Relaxed structures: Fm-3m Pt(111) on Im-3m V(111)

9 cells of Pt(111) on 4 of V(111), with [01-1] along [10-1]; the film is strained by +0.9% and +0.9% in the plane and −1.1% along its normal. The learned potential PET-MAD placed the film on the substrate, for up to three pairs of terminations. DFT then relaxed up to 6 Å on each side of the interface, with the rest of the substrate held and the rest of the film rigid, and the same atoms of each slab alone.

The interface (Pt54V56), relaxed in r2SCAN+rVV10:
110
Lattice="8.4256 0 0 -4.2128 7.2968 0 0 0 38.4" pbc="T T F"
V 0.008 2.427 7.19
V 4.221 2.427 7.19
V -2.098 6.075 7.19
V 2.114 6.075 7.19
V -2.098 3.641 7.976
V 2.115 3.641 7.976
V -4.204 7.29 7.976
V 0.008 7.29 7.976
V 2.112 1.209 8.556
V 6.325 1.209 8.556
V 0.006 4.857 8.556
V 4.219 4.857 8.556
V 0.004 2.43 9.494
V 4.217 2.43 9.494
V -2.102 6.078 9.494
V 2.111 6.078 9.494
V -2.103 3.646 10.371
V 2.109 3.646 10.371
V -4.21 7.295 10.371
V 0.003 7.295 10.371
V 2.107 1.215 11.241
V 6.32 1.215 11.241
V 0.001 4.863 11.241
V 4.214 4.863 11.241
V 0 2.432 12.083
V 4.213 2.432 12.083
V -2.106 6.081 12.083
V 2.106 6.081 12.083
V 4.194 0.011 12.883
V 8.397 0.014 12.92
V 2.08 3.666 12.92
V 6.31 3.654 12.922
V 2.054 1.247 13.733
V 6.271 1.242 13.748
V -0.047 4.893 13.747
V 4.172 4.889 13.746
V 4.157 2.488 14.598
V -2.182 6.103 14.598
V 2.071 6.102 14.603
V -0.061 2.468 14.672
V 4.155 0.035 15.468
V 8.361 0.059 15.497
V 2.023 3.677 15.496
V 6.277 3.674 15.508
V 2.033 1.26 16.235
V 6.269 1.255 16.255
V -0.057 4.889 16.254
V 4.147 4.905 16.312
V 4.161 2.38 17.105
V -2.084 6.154 17.105
V 1.972 6.16 17.135
V -0.068 2.473 17.388
V 2.486 3.931 18.156
V 5.793 3.954 18.179
V 4.16 6.821 18.162
V 4.149 0.038 18.299
Pt 6.251 1.232 18.688
Pt 2.046 1.253 18.663
Pt -0.047 4.917 18.687
Pt 4.149 2.676 19.781
Pt -2.346 6.016 19.782
Pt 2.295 5.972 19.832
Pt -1.467 3.281 20.249
Pt -0.059 0.864 20.251
Pt 1.331 3.27 20.252
Pt 4.151 1.62 22.208
Pt -1.432 6.544 22.208
Pt 1.301 6.548 22.24
Pt 2.791 4.119 22.252
Pt 5.504 4.121 22.255
Pt 4.149 6.471 22.251
Pt 1.416 1.617 22.359
Pt 6.889 1.626 22.363
Pt -0.069 4.169 22.363
Pt 1.345 0.022 24.547
Pt 4.148 0.04 24.531
Pt 2.762 2.475 24.547
Pt 4.149 4.904 24.517
Pt 6.96 0.026 24.55
Pt -0.054 2.465 24.564
Pt 5.542 2.477 24.551
Pt -1.478 4.911 24.551
Pt 1.353 4.907 24.55
Pt -0.092 0.866 26.777
Pt 2.717 0.866 26.777
Pt 5.525 0.866 26.777
Pt -1.496 3.298 26.777
Pt 1.312 3.298 26.777
Pt 4.121 3.298 26.777
Pt -2.9 5.731 26.777
Pt -0.092 5.731 26.777
Pt 2.717 5.731 26.777
Pt 1.312 1.678 29
Pt 4.121 1.678 29
Pt 6.929 1.678 29
Pt -0.092 4.111 29
Pt 2.716 4.111 29
Pt 5.525 4.111 29
Pt -1.496 6.543 29
Pt 1.312 6.543 29
Pt 4.121 6.543 29
Pt 1.309 0.06 31.262
Pt 4.118 0.06 31.262
Pt 6.926 0.06 31.262
Pt -0.095 2.493 31.262
Pt 2.714 2.493 31.262
Pt 5.522 2.493 31.262
Pt -1.499 4.925 31.262
Pt 1.309 4.925 31.262
Pt 4.118 4.925 31.262

The strained slab of Fm-3m Pt(111) alone (Pt54), relaxed in r2SCAN+rVV10:
54
Lattice="8.4256 0 0 -4.2128 7.2968 0 0 0 25.6" pbc="T T F"
Pt 0.103 0.761 7.222
Pt 2.912 0.761 7.222
Pt 5.72 0.761 7.222
Pt -1.301 3.193 7.222
Pt 1.507 3.193 7.222
Pt 4.316 3.193 7.222
Pt -2.705 5.625 7.222
Pt 0.103 5.625 7.222
Pt 2.912 5.625 7.222
Pt 1.485 1.583 9.485
Pt 4.293 1.583 9.485
Pt 7.102 1.583 9.485
Pt 0.081 4.015 9.486
Pt 2.889 4.015 9.485
Pt 5.698 4.015 9.485
Pt -1.323 6.447 9.485
Pt 1.485 6.447 9.485
Pt 4.294 6.447 9.485
Pt 0.05 2.41 11.696
Pt 2.859 2.41 11.696
Pt 5.667 2.41 11.696
Pt -1.354 4.842 11.697
Pt 1.455 4.842 11.697
Pt 4.263 4.842 11.697
Pt -2.758 7.274 11.697
Pt 0.05 7.274 11.696
Pt 2.859 7.274 11.697
Pt 0.001 0.817 13.911
Pt 2.809 0.817 13.911
Pt 5.618 0.817 13.911
Pt -1.403 3.249 13.911
Pt 1.405 3.249 13.911
Pt 4.214 3.249 13.911
Pt -2.808 5.681 13.911
Pt 0.001 5.681 13.911
Pt 2.809 5.681 13.911
Pt 1.405 1.629 16.134
Pt 4.213 1.629 16.134
Pt 7.022 1.629 16.134
Pt 0 4.061 16.134
Pt 2.809 4.061 16.134
Pt 5.617 4.061 16.134
Pt -1.404 6.493 16.134
Pt 1.405 6.493 16.134
Pt 4.213 6.493 16.134
Pt 1.402 0.011 18.396
Pt 4.21 0.011 18.396
Pt 7.019 0.011 18.396
Pt -0.002 2.443 18.396
Pt 2.806 2.443 18.396
Pt 5.615 2.443 18.396
Pt -1.407 4.875 18.396
Pt 1.402 4.875 18.396
Pt 4.21 4.875 18.396
